Relaxed surfaces of WPt (Fd-3m)

Miller indices refer to the conventional cell with roughly a = 7.9 Å. A slab's termination, or an adsorbate's site, needn't be the most stable one. Unless it was free, the lattice is the bulk crystal's, which may come from another functional.

A (111) slab (8 Pt and 8 W atoms), relaxed in RPBE with the first 8 atoms held:
16
Lattice="5.6533 0 0 -2.8267 4.8959 0 0 0 21.6639" pbc="T T F"
W 0 0 9.678
W 2.827 0 9.678
W -1.413 2.448 9.678
Pt 1.413 2.448 9.678
Pt 0 1.632 11.986
Pt 2.827 1.632 11.986
W -1.413 4.08 11.986
Pt 1.413 4.08 11.986
Pt 1.413 0.788 7.4
Pt -0.025 3.278 7.4
Pt 2.851 3.278 7.4
W 4.24 0.816 7.596
W 1.413 0.761 14.218
W -0.048 3.291 14.218
W 2.874 3.291 14.218
Pt 4.24 0.816 14.391

A (111) slab (8 Pt and 8 W atoms), relaxed in RPBE with the first 8 atoms held:
16
Lattice="5.6533 0 0 -2.8267 4.8959 0 0 0 21.6639" pbc="T T F"
Pt 4.24 0.816 6.023
W 1.413 0.761 6.196
W -0.048 3.291 6.196
W 2.874 3.291 6.196
Pt 0 1.632 8.428
Pt 2.827 1.632 8.428
W -1.413 4.08 8.428
Pt 1.413 4.08 8.428
Pt 1.413 2.448 10.632
W 2.871 0.026 10.834
W 5.609 0.026 10.834
W 4.24 2.397 10.834
W 4.24 0.816 12.926
Pt 1.413 0.804 13.052
Pt -0.011 3.27 13.052
Pt 2.837 3.27 13.052

A (111) slab with N added as an adsorbate (1 N, 8 Pt and 8 W atoms), relaxed in RPBE with the first 8 atoms held:
17
Lattice="5.6533 0 0 -2.8267 4.8959 0 0 0 21.6639" pbc="T T F"
Pt 1.413 0.788 6.15
Pt -0.025 3.278 6.15
Pt 2.851 3.278 6.15
W 4.24 0.816 6.346
W 0 0 8.428
W 2.827 0 8.428
W -1.413 2.448 8.428
Pt 1.413 2.448 8.428
Pt 0.019 1.644 10.723
Pt 2.808 1.644 10.723
Pt 1.413 4.059 10.723
W -1.413 4.081 10.882
Pt 4.24 0.819 12.963
W 1.413 0.793 13.069
W -0.022 3.28 13.071
W 2.849 3.28 13.071
N -1.413 4.083 14.226

A (111) slab with N added as an adsorbate (1 N, 8 Pt and 8 W atoms), relaxed in RPBE with the first 8 atoms held:
17
Lattice="5.6533 0 0 -2.8267 4.8959 0 0 0 21.6639" pbc="T T F"
Pt 1.413 0.788 6.15
Pt -0.025 3.278 6.15
Pt 2.851 3.278 6.15
W 4.24 0.816 6.346
W 0 0 8.428
W 2.827 0 8.428
W -1.413 2.448 8.428
Pt 1.413 2.448 8.428
Pt 0.027 1.648 10.736
Pt 2.799 1.647 10.736
Pt 1.413 4.048 10.736
W -1.414 4.08 10.768
Pt 4.239 0.816 12.979
W 1.412 0.751 13.051
W -0.057 3.296 13.051
W 2.882 3.296 13.05
N 1.414 2.448 14.112

A (111) slab (8 Pt and 8 W atoms), relaxed in RPBE with the first 8 atoms held:
16
Lattice="5.6533 0 0 -2.8267 4.8959 0 0 0 21.6639" pbc="T T F"
Pt 1.413 0.788 6.15
Pt -0.025 3.278 6.15
Pt 2.851 3.278 6.15
W 4.24 0.816 6.346
W 0 0 8.428
W 2.827 0 8.428
W -1.413 2.448 8.428
Pt 1.413 2.448 8.428
Pt 0.021 1.642 10.742
Pt 2.805 1.642 10.742
Pt 1.413 4.053 10.742
W -1.413 4.077 10.853
W 1.413 0.76 13.013
W -0.045 3.287 13.011
W 2.872 3.287 13.011
Pt 4.24 0.812 13.112

A (111) slab (12 Pt and 12 W atoms), relaxed in r2SCAN with the first 8 atoms held:
24
Lattice="5.5912 0 0 -2.7956 4.8421 0 0 0 26.153" pbc="T T F"
Pt 0 1.614 11.935
Pt 2.796 1.614 11.935
W -1.398 4.035 11.935
Pt 1.398 4.035 11.935
W 1.398 0.807 14.218
Pt 4.193 0.807 14.218
W 0 3.228 14.218
W 2.796 3.228 14.218
Pt 1.398 0.795 7.377
Pt -0.01 3.234 7.377
Pt 2.806 3.234 7.377
W 4.193 0.807 7.503
W 2.835 0.023 9.581
W 5.552 0.023 9.581
W 4.193 2.376 9.581
Pt 1.398 2.421 9.747
Pt 2.816 0.012 16.491
Pt 5.571 0.012 16.491
Pt 4.193 2.398 16.491
W 1.398 2.421 16.593
W 0.038 1.636 18.734
W 2.758 1.636 18.734
W 1.398 3.992 18.734
Pt -1.398 4.035 18.79

A (110) slab (16 Pt and 16 W atoms), relaxed in r2SCAN:
32
Lattice="5.5912 0 0 0 7.9072 0 0 0 25.9224" pbc="T T F"
Pt 1.398 5.986 7.508
W 4.193 6.031 7.609
Pt 0.015 3.985 8.734
Pt 2.78 3.985 8.734
W 2.802 7.828 8.851
W 5.585 7.828 8.851
Pt 4.193 2.019 9.837
W 1.398 1.989 10.09
W 4.193 5.904 10.135
Pt 1.398 6 10.347
W 0.021 3.847 11.497
W 2.775 3.847 11.497
Pt 2.811 0.044 11.583
Pt 5.576 0.044 11.583
Pt 4.193 1.959 12.899
W 1.398 1.961 12.952
Pt 1.398 5.913 13.024
W 4.193 5.914 12.97
Pt 0.015 3.998 14.34
Pt 2.78 3.998 14.34
W 2.817 7.801 14.425
W 5.57 7.801 14.425
Pt 4.193 2.047 15.575
W 1.398 1.951 15.788
W 4.193 5.942 15.832
Pt 1.398 5.973 16.085
W 0.006 3.874 17.072
W 2.789 3.874 17.072
Pt 2.811 0.031 17.188
Pt 5.576 0.031 17.188
W 1.398 2.077 18.313
Pt 4.193 2.032 18.414

A (331) slab (24 Pt and 24 W atoms), relaxed in r2SCAN with the first 16 atoms held:
48
Lattice="5.5912 0 0 2.7956 12.1858 0 0 0 24.7172" pbc="T T F"
W 1.398 3.527 10.998
Pt 4.193 3.527 10.998
Pt 2.796 9.62 10.998
Pt 5.591 9.62 10.998
W 2.796 5.772 11.905
W 5.591 5.772 11.905
Pt 4.193 11.865 11.905
W 6.989 11.865 11.905
Pt 2.796 1.924 12.812
Pt 5.591 1.924 12.812
W 4.193 8.017 12.812
Pt 6.989 8.017 12.812
W 1.398 4.169 13.719
Pt 4.193 4.169 13.719
W 2.796 10.262 13.719
W 5.591 10.262 13.719
Pt 2.815 0.698 7.484
Pt 5.574 0.698 7.485
Pt 6.99 6.818 7.487
W 4.195 6.868 7.601
Pt 4.194 2.881 8.263
W 2.797 8.953 8.338
W 5.591 8.953 8.336
W 1.398 2.814 8.491
Pt 4.195 11.151 9.017
Pt 2.8 5.083 9.091
Pt 5.587 5.083 9.091
W 6.99 11.243 9.068
W 2.787 1.25 10.073
W 5.601 1.25 10.073
W 4.193 7.39 10.053
Pt 6.989 7.408 10.17
Pt 1.397 0.348 14.51
Pt 2.814 6.41 14.603
Pt 5.573 6.41 14.603
W 4.193 0.381 14.698
W 4.192 8.733 15.516
W 2.788 2.651 15.592
W 5.597 2.651 15.593
Pt 6.988 8.719 15.74
Pt 2.788 10.917 16.417
Pt 5.597 10.917 16.417
W 1.397 4.807 16.469
Pt 4.192 4.461 17.018
W 4.191 1.08 17.107
W 2.857 6.844 17.104
W 5.527 6.845 17.103
Pt 1.396 0.94 17.168

A (211) slab (28 Pt and 28 W atoms), relaxed in r2SCAN with the first 20 atoms held:
56
Lattice="5.5912 0 0 0 13.6956 0 0 0 26.0383" pbc="T T F"
W 0 0 11.405
W 2.796 0 11.405
Pt 0 6.848 11.405
Pt 2.796 6.848 11.405
Pt 1.398 4.565 12.212
W 4.193 4.565 12.212
W 1.398 11.413 12.212
Pt 4.193 11.413 12.212
Pt 0 2.283 13.019
Pt 2.796 2.283 13.019
W 0 9.13 13.019
W 2.796 9.13 13.019
W 1.398 0 13.826
Pt 4.193 0 13.826
Pt 1.398 6.848 13.826
W 4.193 6.848 13.826
W 0 4.565 14.633
W 2.796 4.565 14.633
Pt 0 11.413 14.633
Pt 2.796 11.413 14.633
Pt 4.193 4.423 7.51
W 1.398 4.577 7.623
Pt 0.009 2.214 8.234
Pt 2.787 2.214 8.234
W 0.173 9.094 8.359
W 2.622 9.094 8.359
Pt 4.193 6.91 8.799
W 1.398 6.802 8.972
Pt 1.398 13.668 9.014
W 4.193 13.676 9.179
Pt 0.018 11.413 9.664
Pt 2.778 11.413 9.664
W 0.013 4.584 9.756
W 2.782 4.584 9.756
W 4.193 2.245 10.546
W 1.398 9.094 10.633
Pt 4.193 9.187 10.615
Pt 1.398 2.309 10.703
Pt 4.193 2.264 15.346
W 1.398 2.285 15.427
Pt 1.398 9.05 15.412
W 4.193 9.122 15.411
W 0.053 0.053 16.321
W 2.743 0.053 16.321
Pt 2.797 6.788 16.295
Pt 5.59 6.788 16.295
W 1.398 4.386 16.937
Pt 1.398 11.442 17.016
W 4.193 11.403 16.95
Pt 4.193 4.555 17.092
Pt 0.026 2.239 17.765
Pt 2.769 2.239 17.765
W -0.001 9.232 17.779
W 2.796 9.232 17.779
W 1.398 7.262 18.51
Pt 4.193 7.098 18.604
